Relaxed surfaces of La2RuN3 (Immm)

Miller indices refer to the conventional cell with roughly a = 3.9 Å, b = 3.6 Å, c = 13.0 Å. A slab's termination, or an adsorbate's site, needn't be the most stable one. Unless it was free, the lattice is the bulk crystal's, which may come from another functional.

A (001) slab (8 La, 12 N and 4 Ru atoms), relaxed in r2SCAN+rVV10:
24
Lattice="5.3357 0 0 -0.287 5.3289 0 0 0 26.3017" pbc="T T F"
N 0 0 7.841
N 2.524 2.664 7.841
La 2.668 0 7.997
La -0.143 2.664 7.997
Ru 0 0 9.883
N 3.93 1.332 9.877
Ru 2.524 2.664 9.883
N 1.119 3.997 9.877
La 2.668 0 11.831
La -0.143 2.664 11.831
N 0 0 11.992
N 2.524 2.664 11.992
N 2.668 0 14.31
N -0.143 2.664 14.31
La 0 0 14.47
La 2.524 2.664 14.47
Ru 2.668 0 16.419
N 1.262 1.332 16.424
Ru -0.143 2.664 16.419
N 3.787 3.997 16.424
La 0 0 18.305
La 2.524 2.664 18.305
N 2.668 0 18.461
N -0.143 2.664 18.461

A (110) slab (16 La, 24 N and 8 Ru atoms), relaxed in r2SCAN+rVV10:
48
Lattice="5.3366 0 0 0 12.9851 0 0 0 26.2959" pbc="T T F"
N 3.958 0 8.216
N 5.253 4.721 8.916
N 5.253 8.264 8.916
Ru 2.478 0 9.168
La 5.091 1.903 9.199
Ru 4.896 6.493 9.226
La 5.091 11.083 9.199
N 2.435 2.204 9.284
La 2.386 4.473 9.268
La 2.386 8.512 9.268
N 2.435 10.781 9.284
N 1.006 0 10.393
N 3.639 6.493 10.541
N 5.012 2.177 11.738
N 2.307 4.344 11.711
N 2.307 8.641 11.711
N 5.012 10.808 11.738
Ru 4.957 0 11.779
La 2.318 1.912 11.795
La 2.318 11.074 11.795
La 4.974 4.581 11.948
Ru 2.247 6.493 11.851
La 4.974 8.404 11.948
N 3.651 0 13.133
N 0.968 6.493 13.165
La 4.982 1.911 14.348
La 4.982 11.074 14.348
Ru 2.372 0 14.447
La 2.301 4.581 14.502
Ru 4.998 6.493 14.518
La 2.301 8.404 14.502
N 2.313 2.149 14.587
N 4.943 4.316 14.559
N 4.943 8.669 14.559
N 2.313 10.836 14.587
N 0.98 0 15.757
N 3.612 6.493 15.905
La 2.233 2.02 17.028
N 2.184 4.288 17.014
N 2.184 8.697 17.014
La 2.233 10.965 17.028
Ru 5.059 0 17.074
La 4.865 4.591 17.099
Ru 2.142 6.493 17.129
La 4.865 8.394 17.099
N 4.702 1.769 17.384
N 4.702 11.216 17.384
N 0.661 6.493 18.082

A (011) slab (12 La, 18 N and 6 Ru atoms), relaxed in r2SCAN+rVV10:
36
Lattice="7.0195 0 0 2.1377 7.4459 0 0 0 25.1909" pbc="T T F"
La 2.845 1.196 8.003
La 3.914 4.919 8.003
N 4.998 0.579 8.754
N 6.067 4.302 8.754
Ru 6.942 0.021 8.93
Ru 8.011 3.744 8.93
N 0.543 1.858 8.979
N 1.612 5.581 8.979
N 3.061 3.15 9.375
N 4.13 6.873 9.375
La 5.38 2.484 10.237
La 6.449 6.207 10.237
La 1.813 1.494 11.396
La 2.882 5.217 11.396
N 4.089 0.84 12.153
N 5.158 4.563 12.153
Ru 6.06 0.275 12.595
N 6.594 2.136 12.595
Ru 7.129 3.998 12.595
N 7.663 5.859 12.595
N 2.079 3.433 13.038
N 3.148 7.156 13.038
La 4.356 2.779 13.795
La 5.425 6.502 13.795
La 0.789 1.789 14.954
La 1.858 5.512 14.954
N 3.108 1.122 15.816
N 4.177 4.845 15.816
N 5.626 2.415 16.212
N 6.694 6.138 16.212
Ru 5.177 0.529 16.261
Ru 6.246 4.252 16.261
N 1.171 3.693 16.437
N 2.24 7.416 16.437
La 3.324 3.076 17.187
La 4.392 6.799 17.187

A (013) slab (16 La, 24 N and 8 Ru atoms, net moment 0.1 μB), relaxed in r2SCAN+rVV10:
48
Lattice="7.7467 0 0 1.9357 8.5126 0 0 0 26.9405" pbc="T T F"
N 4.008 3.164 8.279
N 3.852 8.499 8.269
La 2.061 7.41 9.028
La 5.633 7.365 9.027
Ru 3.756 4.625 9.145
N 1.801 4.713 9.125
N 5.962 4.663 9.229
La 1.965 1.97 9.404
Ru 7.749 4.963 9.398
La 5.809 2.142 9.66
N 3.899 6.212 10.413
N 3.926 0.739 10.547
N 7.69 0.729 10.558
N 7.756 6.297 10.755
N 1.939 2.321 12.049
La 1.926 4.983 11.961
La 5.799 4.999 11.976
Ru 7.793 2.349 12.086
Ru 3.837 2.364 12.079
N 5.817 2.381 12.105
La 3.872 8.222 12.221
La 7.744 8.229 12.223
N 1.98 6.906 13.445
N 5.754 6.913 13.433
N 3.829 3.981 13.496
N 7.801 3.974 13.507
La 1.937 2.665 14.72
La 5.811 2.658 14.717
N 7.738 8.505 14.836
Ru 0.035 0.01 14.862
Ru 3.827 0.025 14.855
N 1.933 0.053 14.891
La 3.883 5.904 14.98
La 7.756 5.888 14.964
N 5.799 4.589 16.185
N 3.93 1.645 16.383
N 7.693 1.635 16.394
N 1.91 4.675 16.527
La 5.81 0.232 17.281
La 1.907 0.404 17.536
Ru 5.806 5.923 17.543
N 7.593 6.224 17.712
N 4.007 6.174 17.815
Ru 2.053 6.262 17.796
La 3.747 3.476 17.912
La 7.922 3.521 17.913
N 1.957 2.387 18.672
N 1.8 7.723 18.662
